Relaxed surfaces of ZnS (F-43m)

Miller indices refer to the conventional cell with roughly a = 5.4 Å. A slab's termination, or an adsorbate's site, needn't be the most stable one. Unless it was free, the lattice is the bulk crystal's, which may come from another functional.

A (110) slab (11 S and 11 Zn atoms), relaxed in r2SCAN with the first 6 atoms held:
22
Lattice="3.8119 0 0 0 5.3908 0 0 0 32.9994" pbc="T T F"
Zn 0 0 14.594
S 1.906 1.348 14.594
Zn 1.906 2.695 16.5
S 0 4.043 16.5
Zn 0 0 18.406
S 1.906 1.348 18.406
S 1.906 1.422 6.848
Zn 0 0.361 7.406
Zn 1.906 2.68 8.789
S 0 4.031 8.898
S 1.906 1.355 10.761
Zn 0 5.39 10.814
Zn 1.906 2.685 12.676
S 0 4.035 12.698
Zn 1.906 2.685 20.323
S 0 4.035 20.301
S 1.906 1.355 22.239
Zn 0 5.39 22.185
S 0 4.031 24.101
Zn 1.906 2.68 24.21
Zn 0 0.361 25.594
S 1.906 1.422 26.151
